Relaxed surfaces of SnCuPd2 (P4/mmm)

Miller indices refer to the conventional cell with roughly a = 4.1 Å, c = 3.6 Å. A slab's termination, or an adsorbate's site, needn't be the most stable one. Unless it was free, the lattice is the bulk crystal's, which may come from another functional.

A (212) slab (16 Cu, 32 Pd and 16 Sn atoms), relaxed in r2SCAN:
64
Lattice="5.5368 0 0 -0.276 16.9721 0 0 0 24.7363" pbc="T T F"
Sn 2.169 15.645 7.146
Pd 4.887 15.752 7.495
Pd 3.927 4.942 7.931
Cu 1.034 4.946 7.978
Cu 3.655 13.453 7.96
Pd 0.895 13.482 8.145
Sn 2.672 2.667 8.199
Sn 5.124 11.137 8.219
Pd 5.447 2.655 8.485
Pd 2.36 11.262 8.734
Pd 1.508 0.404 9.049
Cu 1.092 8.948 9.074
Cu 4.165 0.46 9.164
Sn 2.612 6.688 9.337
Pd 3.935 8.974 9.275
Pd 5.418 6.614 9.706
Pd 2.731 15.101 9.839
Sn -0.04 15.152 9.985
Cu 4.276 4.209 10.333
Pd 1.528 4.256 10.393
Pd 4.24 12.81 10.459
Cu 1.411 12.847 10.642
Sn 0.237 1.9 11.016
Pd 2.979 1.939 11.036
Pd 0.192 10.523 10.985
Sn 2.93 10.527 11.212
Pd 1.644 8.134 11.528
Cu 4.366 8.142 11.706
Cu 1.415 16.595 11.768
Pd 4.153 16.589 11.847
Pd 3.117 5.815 12.095
Sn 0.314 5.824 12.254
Sn 2.869 14.229 12.482
Pd 0.065 14.238 12.641
Pd 4.566 3.464 12.889
Cu 1.768 3.458 12.968
Cu 4.353 11.911 13.03
Pd 1.538 11.919 13.209
Sn 0.252 9.525 13.524
Pd 0.48 1.141 13.7
Sn 3.222 1.181 13.72
Pd 2.991 9.53 13.751
Cu 1.771 7.206 14.094
Pd 4.48 7.243 14.277
Pd 1.655 15.797 14.343
Cu 4.443 15.844 14.404
Sn 3.223 4.901 14.752
Pd 0.452 4.952 14.897
Pd 3.301 13.439 15.03
Sn 0.571 13.365 15.399
Pd 4.784 11.079 15.462
Cu 4.83 2.621 15.573
Pd 1.951 2.677 15.687
Cu 2.09 11.105 15.662
Pd 0.823 8.791 16.002
Pd 3.549 0.425 16.251
Sn 0.787 0.413 16.537
Sn 3.595 8.915 16.517
Pd 2.288 6.571 16.591
Cu 5.064 6.6 16.776
Cu 2.148 15.107 16.758
Pd 4.792 15.111 16.806
Pd 3.832 4.301 17.241
Sn 1.014 4.408 17.59

A (112) slab (14 Cu, 28 Pd and 14 Sn atoms), relaxed in r2SCAN:
56
Lattice="5.6731 0 0 0 13.6745 0 0 0 25.3627" pbc="T T F"
Sn 2.837 11.846 7.21
Cu 0 11.845 7.506
Pd 1.397 0.258 8.19
Pd 4.276 0.258 8.19
Pd 1.417 6.985 8.161
Pd 4.256 6.985 8.161
Sn 0 2.533 8.429
Sn 0 9.151 8.511
Cu 2.837 2.395 8.778
Cu 2.837 9.164 8.778
Pd 1.427 4.497 9.532
Pd 4.246 4.497 9.532
Pd 1.421 11.249 9.593
Pd 4.252 11.249 9.593
Sn 2.837 6.68 10.325
Cu 0 6.682 10.362
Cu 0 13.485 10.388
Sn 2.837 13.471 10.359
Pd 1.402 2.041 11.028
Pd 4.272 2.041 11.028
Pd 1.404 8.89 11.138
Pd 4.269 8.89 11.138
Cu 2.837 4.273 11.844
Sn 0 4.262 11.853
Cu 2.837 11.11 11.95
Sn 0 11.077 11.974
Pd 1.418 6.502 12.681
Pd 4.255 6.502 12.681
Pd 1.418 13.339 12.681
Pd 4.255 13.339 12.681
Cu 0 1.894 13.413
Sn 2.837 1.927 13.389
Cu 0 8.731 13.519
Sn 2.837 8.742 13.509
Pd 1.432 4.114 14.225
Pd 4.241 4.114 14.225
Pd 1.435 10.963 14.334
Pd 4.238 10.963 14.334
Sn 0 6.324 15.037
Cu 2.837 6.322 15.001
Sn 0 13.207 15.004
Cu 2.837 13.193 14.975
Pd 1.416 1.755 15.77
Pd 4.257 1.755 15.77
Pd 1.41 8.507 15.83
Pd 4.263 8.507 15.83
Cu 0 3.84 16.584
Cu 0 10.609 16.585
Sn 2.837 3.853 16.852
Sn 2.837 10.471 16.934
Pd 1.42 6.019 17.201
Pd 4.254 6.019 17.201
Pd 1.439 12.746 17.173
Pd 4.234 12.746 17.173
Cu 2.837 1.159 17.857
Sn 0 1.157 18.153
